Relaxed structures: InSnTe

In a sheet of InSnTe, one Sn atom in 8 was replaced by Ga or Sb. All runs used one cell of 24 atoms, in which the atoms and the in-plane lattice relaxed.

A sheet of InSnTe, relaxed in r2SCAN (VASP):
24
Lattice="8.9505 0 0 -4.4753 7.7514 0 0 0 22.2944" pbc="T T F"
Te 0 0 6.535
Te 4.475 0 6.535
Te -2.238 3.876 6.535
Te 2.238 3.876 6.535
In 0 2.584 7.83
In 4.475 2.584 7.83
In -2.238 6.459 7.83
In 2.238 6.459 7.83
Sn 0 2.584 10.635
Sn 4.475 2.584 10.635
Sn -2.238 6.459 10.635
Sn 2.238 6.459 10.635
Sn 2.238 1.292 11.66
Sn 6.713 1.292 11.66
Sn 0 5.168 11.66
Sn 4.475 5.168 11.66
In 2.238 1.292 14.465
In 6.713 1.292 14.465
In 0 5.168 14.465
In 4.475 5.168 14.465
Te 0 0 15.76
Te 4.475 0 15.76
Te -2.238 3.876 15.76
Te 2.238 3.876 15.76

A sheet of InSnTe, relaxed in PBEsol (VASP):
24
Lattice="8.8893 0 0 -4.4447 7.6984 0 0 0 22.2944" pbc="T T F"
Te 0 0 6.549
Te 4.445 0 6.549
Te -2.222 3.849 6.549
Te 2.222 3.849 6.549
In 0 2.566 7.847
In 4.445 2.566 7.847
In -2.222 6.415 7.847
In 2.222 6.415 7.847
Sn 0 2.566 10.634
Sn 4.445 2.566 10.634
Sn -2.222 6.415 10.634
Sn 2.222 6.415 10.634
Sn 2.222 1.283 11.661
Sn 6.667 1.283 11.661
Sn 0 5.132 11.661
Sn 4.445 5.132 11.661
In 2.222 1.283 14.448
In 6.667 1.283 14.448
In 0 5.132 14.448
In 4.445 5.132 14.448
Te 0 0 15.745
Te 4.445 0 15.745
Te -2.222 3.849 15.745
Te 2.222 3.849 15.745

A sheet of InSnTe, relaxed in SG4 (VASP):
24
Lattice="8.8677 0 0 -4.4338 7.6796 0 0 0 22.2944" pbc="T T F"
Te 0 0 6.538
Te 4.434 0 6.538
Te -2.217 3.84 6.538
Te 2.217 3.84 6.538
In 0 2.56 7.844
In 4.434 2.56 7.844
In -2.217 6.4 7.844
In 2.217 6.4 7.844
Sn 0 2.56 10.629
Sn 4.434 2.56 10.629
Sn -2.217 6.4 10.629
Sn 2.217 6.4 10.629
Sn 2.217 1.28 11.665
Sn 6.651 1.28 11.665
Sn 0 5.12 11.665
Sn 4.434 5.12 11.665
In 2.217 1.28 14.451
In 6.651 1.28 14.451
In 0 5.12 14.451
In 4.434 5.12 14.451
Te 0 0 15.757
Te 4.434 0 15.757
Te -2.217 3.84 15.757
Te 2.217 3.84 15.757

Ga substituting for Sn in a sheet of InSnTe, 1 in 8, spin-polarized, relaxed in r2SCAN (VASP):
24
Lattice="8.8206 0 0 -4.4103 7.6389 0 0 0 22.2944" pbc="T T F"
Te 0 0.026 6.504
Te 4.41 0 6.486
Te -2.183 3.807 6.504
Te 2.183 3.807 6.504
In 4.41 2.558 7.795
In -2.215 6.36 7.795
In 2.215 6.36 7.795
In 0 2.546 7.94
Ga 0 2.546 10.559
Sn 4.41 2.507 10.606
Sn -2.171 6.385 10.606
Sn 2.171 6.385 10.606
Sn 2.079 1.346 11.666
Sn 6.741 1.346 11.666
Sn 0 4.947 11.666
Sn 4.41 5.093 11.684
In 2.197 1.278 14.472
In 6.623 1.278 14.472
In 0 5.084 14.472
In 4.41 5.093 14.496
Te 0 0 15.819
Te 4.41 0 15.781
Te -2.205 3.819 15.819
Te 2.205 3.819 15.819

Ga substituting for Sn in a sheet of InSnTe, 1 in 8, spin-polarized, relaxed in PBEsol (VASP):
24
Lattice="8.7462 0 0 -4.3731 7.5744 0 0 0 22.2944" pbc="T T F"
Te 0 0.022 6.509
Te 4.373 0 6.492
Te -2.167 3.776 6.509
Te 2.167 3.776 6.509
In 4.373 2.533 7.817
In -2.194 6.308 7.817
In 2.194 6.308 7.817
In 0 2.525 7.933
Ga 0 2.525 10.533
Sn 4.373 2.474 10.612
Sn -2.143 6.337 10.612
Sn 2.143 6.337 10.612
Sn 2.048 1.342 11.673
Sn 6.698 1.342 11.673
Sn 0 4.89 11.673
Sn 4.373 5.05 11.676
In 2.175 1.269 14.46
In 6.571 1.269 14.46
In 0 5.037 14.46
In 4.373 5.05 14.471
Te 4.373 0 15.771
Te 2.189 3.789 15.815
Te 6.557 3.789 15.815
Te 4.373 7.572 15.815

Sb substituting for Sn in a sheet of InSnTe, 1 in 8, relaxed in r2SCAN (VASP):
24
Lattice="8.9776 0 0 -4.4888 7.7748 0 0 0 22.2944" pbc="T T F"
Te 0 0.005 6.518
Te 4.489 0 6.491
Te -2.24 3.885 6.518
Te 2.24 3.885 6.518
In 0 2.592 7.752
In 4.489 2.575 7.782
In -2.23 6.487 7.782
In 2.23 6.487 7.782
Sb 0 2.592 10.629
Sn 4.489 2.623 10.593
Sn -2.272 6.463 10.593
Sn 2.272 6.463 10.593
Sn 2.295 1.267 11.69
Sn 6.683 1.267 11.69
Sn 0 5.242 11.69
Sn 4.489 5.183 11.695
In 2.228 1.305 14.522
In 6.75 1.305 14.522
In 0 5.164 14.522
In 4.489 5.183 14.508
Te 4.489 0 15.76
Te 2.254 3.893 15.794
Te 6.724 3.893 15.794
Te 4.489 7.764 15.794

Sb substituting for Sn in a sheet of InSnTe, 1 in 8, relaxed in PBEsol (VASP):
24
Lattice="8.9095 0 0 -4.4547 7.7158 0 0 0 22.2944" pbc="T T F"
Te 0 0.011 6.53
Te 4.455 0 6.501
Te -2.217 3.852 6.53
Te 2.217 3.852 6.53
In 0 2.572 7.785
In 4.455 2.558 7.792
In -2.215 6.437 7.792
In 2.215 6.437 7.792
Sb 0 2.572 10.641
Sn 4.455 2.609 10.586
Sn -2.259 6.411 10.586
Sn 2.259 6.411 10.586
Sn 2.284 1.253 11.691
Sn 6.625 1.253 11.691
Sn 4.455 5.144 11.703
Sn 0 5.21 11.691
In 2.212 1.295 14.504
In 6.698 1.295 14.504
In 0 5.126 14.504
In 4.455 5.144 14.497
Te 4.455 0 15.748
Te 2.236 3.863 15.782
Te 6.673 3.863 15.782
Te 4.455 7.705 15.782

Sb substituting for Sn in a sheet of InSnTe, 1 in 8, relaxed in SG4 (VASP):
24
Lattice="8.8825 0 0 -4.4412 7.6924 0 0 0 22.2944" pbc="T T F"
Te 0 0.017 6.519
Te 4.441 0 6.482
Te -2.206 3.838 6.519
Te 2.206 3.838 6.519
In 4.441 2.549 7.784
In 0 2.564 7.799
In -2.208 6.418 7.784
In 2.208 6.418 7.784
Sn 4.441 2.602 10.576
Sn -2.253 6.391 10.576
Sn 2.253 6.391 10.576
Sb 0 2.564 10.65
Sn 2.283 1.246 11.696
Sn 6.6 1.246 11.696
Sn 4.441 5.128 11.706
Sn 0 5.2 11.696
In 2.207 1.29 14.507
In 6.675 1.29 14.507
In 0 5.113 14.507
In 4.441 5.128 14.498
Te 4.441 0 15.769
Te 2.231 3.852 15.794
Te 6.651 3.852 15.794
Te 4.441 7.68 15.794
